Relaxed structures from a DFT study of the recoil ejection of O from the surface of fluorinated monoclinic ZrO2(-111), with 18.0 F per nm²

They can include metastable forms, forms that only their symmetry keeps from distorting, and reference structures, such as a clean host or a free molecule. Many lattices were held, and may come from another functional. Learned potentials proposed many of the starting structures, and made any amorphous part.

A slab (48 F, 48 O and 36 Zr atoms), relaxed in r2SCAN with the first 48 atoms held:
132
Lattice="11.9703 0 0 -4.9808 11.1149 0 0 0 24.9" pbc="T T F"
F 9.416 1.998 2.005
F 3.769 5.708 2.004
F -1.879 9.416 2
F 6.556 1.361 2.582
F 0.907 5.067 2.582
F 7.224 8.771 2.582
F 2.499 2.95 2.812
F 8.819 6.657 2.812
F 3.168 10.36 2.813
F -0.054 2.424 2.918
F 6.268 6.127 2.92
F 0.618 9.832 2.919
F 1.662 0.015 3.116
F 7.983 3.722 3.116
F 2.332 7.427 3.116
F 10.669 0.321 3.457
F 5.018 4.027 3.457
F -0.633 7.733 3.457
Zr 9.733 2.516 3.792
Zr 4.082 6.221 3.793
Zr -1.568 9.925 3.79
O 4.276 0.652 3.855
O -1.375 4.358 3.854
O 4.945 8.062 3.856
Zr 6.382 0.217 4.083
Zr 0.731 3.923 4.081
Zr 7.05 7.628 4.083
Zr 3.832 2.529 4.253
Zr -1.818 6.235 4.253
Zr 4.502 9.94 4.253
F 8.421 0.907 4.529
F 2.77 4.612 4.528
F -2.88 8.319 4.529
Zr 0.495 0.382 4.725
Zr 6.815 4.087 4.724
Zr 1.165 7.793 4.724
F 1.828 2.098 4.913
F 8.149 5.802 4.914
F 2.499 9.507 4.915
O 5.924 2.207 4.965
O 0.273 5.912 4.965
O 6.593 9.617 4.966
O -0.662 2.122 5.224
O 5.658 5.827 5.225
O 0.008 9.533 5.225
O 8.57 3.279 5.473
O 2.92 6.984 5.473
O -2.73 10.69 5.473
O 3.85 2.964 6.206
O -1.801 6.669 6.206
O 4.519 10.374 6.207
O 6.655 0.24 6.524
O 1.004 3.945 6.524
O 7.324 7.65 6.524
O 0.227 0.291 6.847
O 6.547 3.996 6.846
O 0.896 7.701 6.846
Zr 5.557 2.023 7.133
Zr -0.093 5.728 7.133
Zr 6.227 9.432 7.133
O 4.251 0.462 7.329
Zr -0.286 2.363 7.35
O -1.4 4.168 7.329
O 4.92 7.872 7.328
Zr 6.034 6.068 7.351
Zr 0.384 9.773 7.35
O 9.718 1.737 7.569
Zr 8.606 3.54 7.556
O 4.068 5.441 7.569
Zr 2.955 7.245 7.556
O -1.582 9.147 7.569
Zr -2.695 10.95 7.556
Zr 8.419 0.177 7.763
Zr 2.768 3.882 7.762
Zr -2.882 7.587 7.763
O 1.777 1.909 8.055
O 8.097 5.614 8.056
O 2.446 9.319 8.055
O 7.319 1.958 8.378
O 1.668 5.663 8.378
O -3.982 9.368 8.378
O 4.479 2.937 8.697
O -1.171 6.642 8.697
O 5.148 10.347 8.698
O -0.262 2.615 9.424
O 6.058 6.32 9.425
O 0.408 10.025 9.425
O 2.659 0.082 9.684
O 8.979 3.786 9.684
O 3.328 7.491 9.684
O 2.403 3.698 9.926
O -3.247 7.403 9.927
O 3.072 11.108 9.926
F 0.18 0.096 9.996
F 6.499 3.802 9.995
F 0.849 7.506 9.995
Zr 1.506 1.822 10.165
Zr 7.826 5.527 10.166
Zr 2.176 9.232 10.165
F 5.556 1.267 10.384
F -0.094 4.973 10.384
F 6.226 8.677 10.385
Zr 4.495 3.368 10.644
Zr -1.155 7.074 10.645
Zr 5.165 10.779 10.645
Zr 7.596 1.972 10.834
Zr 1.946 5.677 10.833
Zr -3.704 9.382 10.835
O 9.704 1.542 11.049
O 4.053 5.247 11.049
O -1.597 8.952 11.049
Zr -1.418 3.389 11.143
Zr 4.901 7.094 11.144
Zr -0.749 10.799 11.144
F 3.305 1.876 11.451
F -2.345 5.581 11.451
F 3.975 9.285 11.451
F 0.336 2.183 11.783
F 6.655 5.888 11.784
F 1.005 9.593 11.784
F 8.402 3.463 12.008
F 2.751 7.168 12.008
F -2.899 10.873 12.009
F 5.847 2.925 12.082
F 0.198 6.63 12.082
F 6.517 10.335 12.082
F 7.452 0.808 12.333
F 1.802 4.513 12.332
F 8.123 8.218 12.334
F 4.559 0.197 12.94
F -1.091 3.901 12.94
F 5.228 7.605 12.941
